Relaxed structures: Al0.375Ga0.625Sb/GaSb on GaSb(110)

Each layer is strained to the substrate's lattice, and an alloy is one quasirandom cell.

A superlattice of the two layers (Al12Ga52Sb64), relaxed in r2SCAN:
128
Lattice="8.6394 0 0 0 12.218 0 0 0 34.6599" pbc="T T T"
Al 8.635 -0.001 1.094
Sb 2.159 4.572 1.084
Sb 6.48 4.563 1.098
Al 4.322 6.11 1.09
Al 8.637 6.113 1.087
Sb 2.167 10.683 1.094
Sb 6.471 10.679 1.09
Ga 4.322 12.212 1.093
Sb 4.324 1.509 3.266
Sb 8.632 1.521 3.277
Ga 6.473 3.045 3.272
Al 2.163 3.051 3.264
Sb 4.321 7.638 3.272
Sb 8.638 7.651 3.259
Ga 2.165 9.172 3.269
Ga 6.474 9.172 3.267
Sb 2.169 4.591 5.431
Sb 6.471 4.575 5.435
Ga 4.325 6.118 5.435
Al 8.637 6.121 5.433
Sb 2.16 10.693 5.436
Sb 6.479 10.687 5.435
Ga 4.324 12.212 5.437
Ga 8.635 12.213 5.437
Sb 4.324 1.511 7.607
Sb 8.632 1.522 7.597
Ga 6.472 3.047 7.601
Al 2.162 3.054 7.6
Sb 4.322 7.639 7.598
Sb 8.637 7.65 7.607
Ga 2.165 9.172 7.602
Ga 6.474 9.171 7.602
Sb 2.158 4.578 9.778
Sb 6.479 4.563 9.778
Al 4.323 6.112 9.78
Al 8.635 6.117 9.779
Sb 2.168 10.684 9.778
Sb 6.47 10.677 9.777
Ga 4.324 12.209 9.777
Al 8.633 12.216 9.779
Sb 4.324 1.509 11.949
Sb 8.631 1.521 11.963
Ga 6.471 3.046 11.954
Al 2.162 3.053 11.956
Sb 4.322 7.639 11.962
Sb 8.637 7.651 11.952
Ga 2.165 9.173 11.954
Ga 6.473 9.172 11.954
Sb 2.169 4.591 14.123
Sb 6.471 4.574 14.119
Ga 4.326 6.119 14.127
Al 8.637 6.121 14.126
Sb 2.16 10.692 14.121
Sb 6.479 10.684 14.123
Ga 4.325 12.211 14.12
Ga 8.634 12.212 14.126
Sb 4.325 1.513 16.289
Sb 8.631 1.519 16.288
Ga 6.474 3.048 16.286
Al 2.162 3.055 16.291
Sb 4.321 7.637 16.293
Sb 8.638 7.646 16.303
Ga 2.163 9.169 16.289
Ga 6.476 9.169 16.293
Sb 6.48 4.581 18.449
Sb 2.16 4.588 18.464
Ga 4.322 6.111 18.459
Ga 8.638 6.113 18.462
Sb 2.161 10.692 18.453
Sb 6.479 10.69 18.457
Ga 4.322 12.217 18.457
Ga 8.638 12.216 18.455
Sb 0.001 1.529 20.614
Sb 4.32 1.53 20.615
Ga 2.16 3.058 20.621
Ga 6.48 3.057 20.613
Sb 0 7.638 20.62
Sb 4.321 7.639 20.617
Ga 2.16 9.165 20.615
Ga 6.48 9.165 20.617
Ga 0.001 0.002 22.775
Ga 4.321 0.002 22.776
Sb 2.161 4.583 22.781
Sb 6.48 4.582 22.776
Ga 0.001 6.11 22.778
Ga 4.32 6.11 22.776
Sb 2.161 10.692 22.776
Sb 6.48 10.692 22.777
Sb 0.001 1.528 24.936
Sb 4.321 1.528 24.937
Ga 2.161 3.055 24.939
Ga 6.48 3.056 24.938
Sb 0.001 7.637 24.938
Sb 4.321 7.637 24.937
Ga 2.161 9.165 24.938
Ga 6.48 9.165 24.938
Ga 0.001 0.001 27.096
Ga 4.321 0.001 27.098
Sb 2.161 4.582 27.099
Sb 6.48 4.582 27.099
Ga 0.001 6.11 27.097
Ga 4.321 6.11 27.097
Sb 2.161 10.691 27.099
Sb 6.48 10.691 27.099
Sb 0.001 1.527 29.257
Sb 4.32 1.527 29.261
Ga 2.161 3.055 29.259
Ga 6.48 3.055 29.261
Sb 0.001 7.636 29.257
Sb 4.321 7.636 29.257
Ga 2.161 9.165 29.261
Ga 6.48 9.165 29.26
Ga 0.001 0.003 31.418
Ga 4.32 0.002 31.424
Sb 2.161 4.582 31.418
Sb 6.479 4.582 31.422
Ga 0.001 6.11 31.417
Ga 4.32 6.11 31.417
Sb 2.161 10.694 31.421
Sb 6.48 10.695 31.42
Sb 0 1.53 33.577
Sb 4.32 1.523 33.588
Ga 2.162 3.053 33.576
Ga 6.478 3.053 33.583
Sb -0.001 7.643 33.573
Sb 4.321 7.639 33.573
Ga 2.162 9.168 33.58
Ga 6.478 9.168 33.577
